Relaxed crystal structures

GaI2Br (C2/m), relaxed in optB86b-vdW:
{"group": "C2/m", "cell": {"a": 13.172, "b": 7.559, "c": 7.919, "beta": 126.3}, "sites": [["Ga", "4i", 0.1566, 0, 0.0849], ["I", "4i", 0.1891, 0, 0.8031], ["I", "4i", 0.3284, 0, 0.4693], ["Br", "4g", 0, 0.238, 0]]}

HgIBr (Cmc21), relaxed in optB86b-vdW:
{"group": "Cmc2_1", "cell": {"a": 4.514, "b": 7.305, "c": 13.019}, "sites": [["Hg", "4a", 0, 0.344, 0], ["Br", "4a", 0, 0.0911, 0.1316], ["I", "4a", 0, 0.3892, 0.3604]]}

TaI4Br (C2/m), relaxed in optB86b-vdW:
{"group": "C2/m", "cell": {"a": 6.973, "b": 19.64, "c": 6.965, "beta": 108.48}, "sites": [["Ta", "4g", 0, 0.1067, 0], ["Br", "4i", 0.212, 0, 0.2121], ["I", "8j", 0.2514, 0.1927, 0.2509], ["I", "8j", 0.2386, 0.0966, 0.761]]}

Au3I2Br (C2/m), relaxed in optB86b-vdW:
{"group": "C2/m", "cell": {"a": 5.263, "b": 20.917, "c": 7.02, "beta": 82}, "sites": [["Au", "4g", 0, 0.1573, 0], ["Au", "8j", 0.6018, 0.0873, 0.2694], ["I", "8j", 0.2725, 0.1786, 0.2782], ["Br", "4i", 0.9156, 0, 0.2627]]}

AuIBr (P-1), relaxed in optB86b-vdW:
{"group": "P-1", "cell": {"a": 7.057, "b": 7.354, "c": 7.166, "alpha": 80.71, "beta": 93.66, "gamma": 91.09}, "sites": [["Au", "2i", 0.0655, 0.2583, 0.9879], ["Au", "2i", 0.4606, 0.8969, 0.2517], ["I", "2i", 0.2783, 0.1901, 0.3151], ["I", "2i", 0.1388, 0.6703, 0.3419], ["Br", "2i", 0.7632, 0.1109, 0.1615], ["Br", "2i", 0.629, 0.6099, 0.2017]]}

AuIBr (P-1), relaxed in optB86b-vdW:
{"group": "P-1", "cell": {"a": 4.557, "b": 7.315, "c": 12.345, "alpha": 93.93, "beta": 83.01, "gamma": 109.88}, "sites": [["Au", "2i", 0.086, 0.2261, 0.9847], ["Au", "2i", 0.0373, 0.0885, 0.2895], ["I", "2i", 0.4304, 0.3465, 0.146], ["I", "2i", 0.224, 0.8123, 0.1837], ["Br", "2i", 0.868, 0.3533, 0.3826], ["Br", "2i", 0.6649, 0.8419, 0.4126]]}

Au2I3Br (P-1), relaxed in optB86b-vdW:
{"group": "P-1", "cell": {"a": 4.626, "b": 7.832, "c": 12.633, "alpha": 91.01, "beta": 79.76, "gamma": 118.78}, "sites": [["Au", "2i", 0.0369, 0.2432, 1.0014], ["Au", "2i", 0.0075, 1.0172, 0.2842], ["I", "2i", 0.3779, 0.3462, 0.1558], ["I", "2i", 0.2934, 0.8232, 0.1546], ["I", "2i", 0.7376, 0.2088, 0.4041], ["Br", "2i", 0.6396, 0.6957, 0.3974]]}

HgGaI4 (P-1), relaxed in optB86b-vdW:
{"group": "P-1", "cell": {"a": 7.281, "b": 7.246, "c": 10.889, "alpha": 71.47, "beta": 89.56, "gamma": 120.83}, "sites": [["Hg", "2i", 0.05, 0.0152, 0.1143], ["Ga", "2i", 0.6144, 0.1898, 0.2396], ["I", "2i", 0.2319, 0.1169, 0.3323], ["I", "2i", 0.5842, 0.798, 0.3264], ["I", "2i", 0.6696, 0.3424, -0.0118], ["I", "2i", 0.9038, 0.4733, 0.3311]]}

HgGaI3Br (P-1), relaxed in optB86b-vdW:
{"group": "P-1", "cell": {"a": 7.31, "b": 7.172, "c": 10.769, "alpha": 71.68, "beta": 89.09, "gamma": 122.72}, "sites": [["Hg", "2i", 0.0624, 0.0322, 0.1098], ["Ga", "2i", 0.6173, 0.1888, 0.2428], ["I", "2i", 0.226, 0.0968, 0.3393], ["I", "2i", 0.5773, 0.7886, 0.329], ["I", "2i", 0.6737, 0.348, -0.0132], ["Br", "2i", 0.8874, 0.4626, 0.3253]]}
